Relaxed structures: amorphous Si60Y34Ti6 oxynitride with 28% N

A learned potential made each cell by melting and quenching, and set its density. DFT then relaxed only the atoms.

A cell of the glass (N14O36Si19Ti2Y10), relaxed in r2SCAN:
81
Lattice="10.1828 0 0 0 10.1828 0 0 0 10.1828" pbc="T T T"
Si 2.907 4.102 0.068
Y 1.558 8.006 0.284
O 9.634 8.736 0.256
O 7.733 2.076 0.374
N 5.2 0.91 1.199
O 7.122 6.148 1.2
O 6.911 9.016 1.33
Y 2.926 1.583 1.433
Si 6.518 2.052 1.447
O 6.281 3.697 1.478
O 0.258 2.22 1.634
O 2.617 3.858 1.661
Y 0.118 4.395 1.707
O 0.725 6.589 1.721
Y 8.676 7.741 1.951
Si 6.9 4.989 2.316
Si 6.08 10.046 2.286
O 0.127 9.826 2.725
N 7.029 1.226 2.892
Si 0.232 1.309 2.934
O 8.365 4.871 2.972
N 2.609 8.515 3.286
O 5.73 5.26 3.375
O 5.32 9.118 3.37
N 1.87 1.205 3.583
Y 2.085 6.193 3.825
Si 1.484 9.687 3.827
O 0.58 4.57 3.989
O 9.328 7.519 4.014
O 9.558 1.914 4.183
Si 4.042 8.589 4.232
O 4.277 6.916 4.591
Ti 7.655 1.39 4.676
Si 5.571 5.894 4.848
O 2.956 4.464 5.046
O 8.242 9.849 4.951
Y 1.349 2.91 5.231
Y 9.095 5.567 5.211
O 6.854 6.776 5.23
Si 9.358 8.685 5.204
N 0.719 9.389 5.313
O 7.807 3.301 5.442
O 6.068 1.058 5.641
N 3.868 9.411 5.685
O 1.371 6.711 5.86
N 5.463 4.616 6.043
Si 3.829 4.401 6.419
O 8.923 7.738 6.474
Si 5.169 10.173 6.494
Si 6.965 3.89 6.699
O 3.493 2.865 6.874
Y 2.018 8.862 6.954
O 6.193 8.943 7.009
Ti 7.072 7.304 7.138
N 0.491 4.519 7.183
O 7.747 5.32 7.162
Si 1.495 5.922 7.304
N 3.219 5.617 7.502
O 2.003 1.121 7.744
N 4.643 0.558 8.023
N 7.075 3.002 8.141
Si 3.543 1.817 8.167
O 0.091 9.733 8.238
N 5.746 6.654 8.435
O 1.206 7.101 8.42
Si 0.083 3.942 8.743
N 9.863 2.204 8.795
Si 4.109 6.448 8.761
O 7.898 7.958 8.805
O 7.908 0.272 8.859
Si 0.838 0.914 8.891
Si 8.098 1.946 8.977
Si 8.936 9.16 9.042
O 3.597 7.956 9.258
Y 5.734 9.163 9.324
Y 7.029 5.025 9.436
N 3.427 2.658 9.609
O 1.357 4.378 9.733
O 9.14 4.622 9.732
O 3.835 5.452 10.078
O 1.654 0.307 10.181

A cell of the glass (N14O36Si19Ti2Y10), relaxed in r2SCAN:
81
Lattice="10.1828 0 0 0 10.1828 0 0 0 10.1828" pbc="T T T"
O 9.552 3.794 0.055
N 0.804 9.321 0.272
O 6.122 8.098 0.441
O 3.179 6.426 0.776
O 7.065 2.883 0.914
Si 9.745 8.404 0.937
N 0.078 1.595 1.333
Y 5.072 1.56 1.388
O 0.135 6.945 1.394
Y 2.791 9.067 1.495
O 3.021 1.027 1.704
O 3.635 3.879 1.738
Ti 8.92 3.318 1.848
Si 3.843 5.479 2.014
O 5.466 5.705 2.014
O 4.971 9.553 2.191
N 9.044 9.303 2.261
Y 1.889 2.73 2.422
Si 9.672 0.663 2.635
O 7.836 4.659 2.614
O 7.505 7.284 2.61
O 0.128 4.128 2.825
Si 6.821 5.858 2.853
O 8.556 1.795 3.167
N 3.119 6.062 3.407
Y 0.671 6.346 3.492
Si 8.191 8.474 3.512
Si 5.432 9.6 3.729
N 2.063 8.417 3.799
O 0.551 0.471 3.878
O 5.151 1.014 4.09
N 7.026 9.432 4.317
Si 3.325 7.405 4.404
O 6.483 5.88 4.503
O 4.745 8.315 4.549
O 1.934 2.909 4.567
N 9.063 7.705 4.76
Si 1.473 9.64 4.865
Y 7.238 1.666 4.958
O 5.673 3.317 5.118
O 8.099 3.94 5.409
O 2.662 0.349 5.513
Y 3.727 2.241 5.45
Si 6.629 4.555 5.482
Y 0.096 3.465 5.633
O 1.13 5.483 5.73
O 3.269 6.983 6.008
Y 6.837 7.719 6.102
O 9.142 1.536 6.185
Si 9.62 8.194 6.326
N 0.877 9.007 6.341
O 6.04 5.269 6.849
Si 2.343 5.835 6.76
O 3.438 4.477 6.866
O 8.462 9.315 6.957
O 4.299 1.112 7.272
O 6.907 1.122 7.34
O 9.136 6.942 7.268
Si 8.556 0.703 7.452
O 0.277 3.766 7.84
Si 4.799 4.616 7.802
Y 2.514 9.88 7.767
Si 5.52 1.507 8.26
O 7.979 3.365 8.282
O 6.387 8.158 8.303
N 1.965 6.344 8.352
N 5.356 3.222 8.613
Si 9.453 2.944 8.798
N 9.375 1.206 8.885
O 4.567 5.803 8.868
Y 9.913 5.932 9.041
O 1.805 1.198 9.14
Si 3.303 6.759 9.329
N 3.715 8.451 9.305
Si 5.333 8.968 9.468
N 5.488 0.474 9.607
Ti 6.937 3.998 9.625
N 7.494 5.756 9.642
Si 7.207 7.379 9.651
O 8.691 8.064 9.883
Si 0.515 0.751 10.011

A cell of the glass (N13O35Si17Ti2Y11), relaxed in r2SCAN:
78
Lattice="10.0665 0 0 0 10.0665 0 0 0 10.0665" pbc="T T T"
N 7.274 3.183 0.136
Y 9.823 0.251 0.373
O 2.766 2.007 0.376
Si 5.077 7.958 0.703
O 3.728 6.995 0.811
N 6.49 7.105 0.822
N 1.104 6.357 1.007
O 2.987 4.437 1.066
O 8.581 5.626 1.126
N 5.108 2.714 1.185
Si 0.018 5.044 1.272
N 4.868 9.515 1.334
Si 3.464 2.89 1.582
Si 2.707 6.002 1.561
Si 6.635 3.293 1.771
Si 7.252 6.154 1.938
O 0.539 1.49 2.044
O 9.315 9.132 2.172
O 6.405 4.815 2.328
N 0.362 4.296 2.733
O 7.421 2.492 2.886
Si 5.387 9.632 2.955
N 2.738 2.635 3.117
Si 0.932 2.734 3.054
O 2.985 6.13 3.164
Si 8.272 8.557 3.29
N 7.818 6.886 3.356
O 4.869 8.048 3.4
N 6.962 9.522 3.673
N 4.833 0.882 3.819
O 2.236 8.532 3.798
Y 0.757 9.994 3.839
Si 3.424 7.505 3.973
Y 9.659 5.801 4.301
Si 3.668 1.891 4.399
O 0.432 2.089 4.472
O 9.325 8.491 4.611
Y 6.678 1.784 4.727
Y 6.306 7.481 5.231
O 2.636 0.943 5.277
O 4.452 2.892 5.426
O 9.057 4.045 5.503
O 3.996 7.221 5.457
O 6.596 3.977 6.008
O 0.85 6.504 5.974
O 8.113 6.29 6.239
Si 7.96 4.685 6.498
O 0.718 9.987 6.458
O 7.941 1.28 6.555
Y 9.978 2.267 6.61
O 3.113 5.03 6.748
Si 2.252 0.438 6.774
Ti 4.872 4.303 6.829
Y 9.482 8.23 6.783
N 7.024 8.723 6.962
Si 1.565 5.56 7.075
O 5.654 6.049 7.311
O 0.866 4.14 7.383
O 3.244 9.455 7.46
Y 3.846 7.29 7.622
O 2.065 1.693 7.776
Ti 7.181 0.216 7.894
O 8.261 4.343 8.07
N 4.732 3.576 8.5
N 1.957 6.42 8.481
O 9.329 1.958 8.847
Y 7.223 7.179 8.782
O 9.523 7.201 8.841
O 5.72 1.173 8.884
Y 2.414 3.608 8.906
O 5.058 8.31 9.136
O 8.22 9.511 9.153
Si 8.723 3.375 9.331
Y 3.742 0.178 9.588
Si 5.704 2.689 9.586
Si 0.944 7.268 9.561
O 1.336 8.869 9.781
O 0.014 4.003 10.057

A cell of the glass (N14O34Si18Ti2Y10), relaxed in r2SCAN:
78
Lattice="10.0578 0 0 0 10.0578 0 0 0 10.0578" pbc="T T T"
O 1.564 4.829 0.088
O 4.845 2.748 0.228
O 3.67 6.987 0.244
N 8.879 9.181 0.304
O 1.662 9.356 0.301
Si 0.251 5.547 0.627
Y 3.586 4.564 0.774
O 0.642 7.165 0.934
Ti 2.053 1.145 1.012
O 0.088 1.4 1.176
O 6.69 10.018 1.398
Si 6.076 7.124 1.6
O 3.803 0.25 1.705
N 7.448 2.925 1.812
O 5.908 5.526 1.806
Si 8.056 9.085 1.758
O 2.55 2.664 1.89
N 9.617 4.817 2
O 7.61 7.54 2.043
Y 2.763 8.027 1.978
Ti 7.617 4.605 2.18
Si 5.274 9.85 2.262
N 5.108 8.166 2.553
O 2.933 5.836 2.749
Si 10.031 0.921 2.759
N 1.48 0.221 2.984
N 8.731 9.823 3.224
O 9.719 2.352 3.538
Si 9.844 4.1 3.527
O 5.476 0.788 3.564
Y 3.454 1.848 3.679
Y 7.416 1.979 3.887
N 8.228 4.43 4.248
Si 2.8 5.121 4.19
O 3.895 3.88 4.369
O 2.965 8.569 4.395
N 1.184 4.495 4.464
O 8.674 7.061 4.592
Si 1.742 9.644 4.562
Si 8.852 8.699 4.847
O 6.16 5.995 5.196
Y 5.053 7.869 5.18
O 2.33 0.941 5.297
Si 7.784 5.832 5.254
N 0.412 8.936 5.348
O 3.157 6.063 5.529
N 7.51 8.932 5.882
N 7.53 1.723 6.129
O 0.036 2.786 6.177
Si 1.001 4.141 6.173
O 5.2 10.013 6.438
Si 6.872 0.258 6.66
Y 4.433 4.333 6.702
O 2.372 3.512 6.762
Y 1.501 7.447 6.772
O 7.965 5.932 6.991
Si 8.804 2.306 7.109
N 0.408 5.384 7.106
Y 1.659 1.37 7.334
O 2.715 9.377 7.404
O 4.537 2.416 7.627
N 4.849 7.783 7.701
Si 4.312 9.389 7.735
O 9.608 1.175 8.037
Si 9.042 5.02 7.994
O 7.149 0.076 8.274
N 8.432 3.473 8.268
O 0.161 8.077 8.435
Y 7.845 8.066 8.385
O 4.629 5.268 8.713
O 4.603 0.24 9.053
Si 4.283 1.859 9.108
Si 4.756 6.843 9.095
O 2.591 1.77 9.367
O 9.088 5.764 9.506
Y 8.199 1.579 9.881
O 6.167 7.284 9.962
Si 0.333 8.493 10.007

A cell of the glass (N14O36Si19Ti2Y10), relaxed in r2SCAN:
81
Lattice="10.1828 0 0 0 10.1828 0 0 0 10.1828" pbc="T T T"
N 6.607 4.376 0.049
Si 5.254 5.508 0.088
O 6.626 0.887 0.557
N 9.358 1.211 0.608
Si 0.782 1.852 0.653
N 9.172 5.046 0.814
O 1.2 8.28 0.831
Si 0.64 4.825 0.999
O 1 3.253 1.405
O 4.367 5.423 1.428
O 8.132 7.872 1.363
O 1.575 0.68 1.474
Si 7.898 1.435 1.474
Si 7.771 4.381 1.532
N 3.782 2.192 1.6
O 3.848 9.457 1.665
Y 2.959 7.251 1.85
Y 6.127 9.247 1.776
Si 3.143 0.734 2.125
O 1.538 5.554 2.127
Y 9.978 9.412 2.211
N 7.667 2.872 2.27
O 7.961 0.266 2.625
N 7.285 5.522 2.809
Si 7.927 7.112 2.811
Y 3.331 4.116 2.922
O 5.545 0.435 3.451
O 9.429 7.463 3.479
O 6.864 8.057 3.589
O 3.545 6.322 3.656
N 2.864 0.597 3.847
O 0.052 0.674 3.941
O 5.408 3.737 4.044
Y 6.932 1.872 4.303
Si 6.461 4.958 4.263
O 1.335 8.437 4.254
Si 4.38 0.308 4.583
Ti 1.327 0.098 4.91
Si 0.032 7.455 4.971
O 2.421 3.962 5.151
O 7.668 4.162 5.192
O 5.807 6.078 5.209
O 4.474 9.007 5.226
O 1.205 6.351 5.455
Y 3.481 7.102 5.512
O 4.815 1.509 5.582
O 8.864 6.495 5.653
Y 6.575 8.049 5.822
Si 1.39 4.831 6.029
O 9.935 8.721 6.048
O 7.059 0.221 6.171
O 10.111 4.234 6.287
Si 8.626 4.989 6.296
O 1.701 0.957 6.591
Y 4.012 3.102 6.658
O 2.411 5.166 7.327
O 4.915 7.368 7.262
Si 9.41 8.693 7.632
O 7.807 8.229 7.709
N 7.966 5.027 7.83
Ti 7.162 0.25 7.917
O 5.722 3.29 7.897
N 9.1 0.069 8.146
Si 1.98 1.048 8.189
O 3.398 1.839 8.382
N 7.889 2.196 8.574
Si 7.152 3.745 8.551
N 0.102 7.697 8.641
O 5.465 9.512 8.692
Si 4.838 7.953 8.766
O 2.019 9.734 8.824
Si 2.7 5.67 8.905
Si 9.337 1.452 9.033
N 0.825 1.945 9.1
O 4.113 4.883 9.176
N 3.015 7.354 9.188
Si 1.506 8.285 9.4
Y 8.254 6.633 9.497
O 1.44 5.147 9.753
N 5.749 7.109 9.945
Y 4.951 2.22 10

A cell of the glass (N13O35Si18TiY11), relaxed in r2SCAN:
78
Lattice="10.0894 0 0 0 10.0894 0 0 0 10.0894" pbc="T T T"
Y 3.26 7.433 0.003
N 7.238 8.765 0.193
O 8.336 1.123 0.541
Si 9.516 2.245 0.472
O 3.67 2.349 0.592
N 0.931 1.45 0.687
Si 5.792 9.391 0.696
O 3.532 5.265 0.903
Y 6.871 6.551 0.862
O 2.226 9.106 1.117
Si 0.769 9.792 1.139
O 5.005 8.039 1.269
O 9.24 3.45 1.528
O 8.995 6.9 1.697
Y 0.815 5.892 1.831
O 5.678 0.221 2.045
Si 3.915 5.426 2.51
N 9.873 9.558 2.54
Y 4.213 1.929 2.694
N 5.588 5.543 2.789
N 2.868 6.721 2.871
Si 9.129 8.041 2.922
O 6.214 2.802 2.995
Si 9.342 3.478 3.159
O 3.378 4.05 3.339
N 0.643 4.314 3.523
N 7.491 8.266 3.495
Y 4.705 8.56 3.484
Y 7.474 0.754 3.571
Si 6.412 4.302 3.611
O 8.104 4.527 3.595
O 9.226 2.024 3.822
O 2.137 1.944 3.855
N 0.265 7.16 3.893
Si 1.999 3.538 4.195
Si 1.947 7.357 4.172
O 4.676 0.547 4.343
O 2.476 8.889 4.34
Y 0.774 0.264 4.44
O 6.157 4.25 5.232
Si 7.445 8.305 5.221
Y 9.205 5.608 5.416
O 2.527 6.573 5.526
N 8.763 9.352 5.512
N 6.71 1.582 5.702
N 5.859 8.841 5.707
Si 5.466 0.454 5.799
N 1.983 3.838 5.854
O 7.491 6.833 5.992
Si 6.911 3.151 6.275
Si 2.29 5.324 6.562
O 0.516 0.597 6.721
N 8.51 3.768 6.662
O 4.452 0.723 7.049
Si 9.442 9.547 7.032
Y 5.226 6.988 7.138
Y 0.537 2.728 7.291
O 0.783 5.668 7.262
O 3.547 5.435 7.576
O 10.03 8.075 7.591
O 6.217 3.577 7.74
O 3.731 8.428 8.093
O 8.45 0.056 8.187
Si 3.94 10.018 8.347
Si 0.134 6.695 8.442
Ti 7.948 4.243 8.601
O 8.786 5.963 8.777
O 2.598 0.661 8.852
O 2.045 3.193 8.876
O 9.333 3.036 9.142
O 5.365 6.407 9.166
Y 4.588 4.211 9.253
O 4.989 0.034 9.584
O 1.148 6.63 9.7
Si 8.443 9.766 9.777
Si 2.332 1.936 9.851
O 6.838 4.421 10.031
O 9.944 9.188 10.01
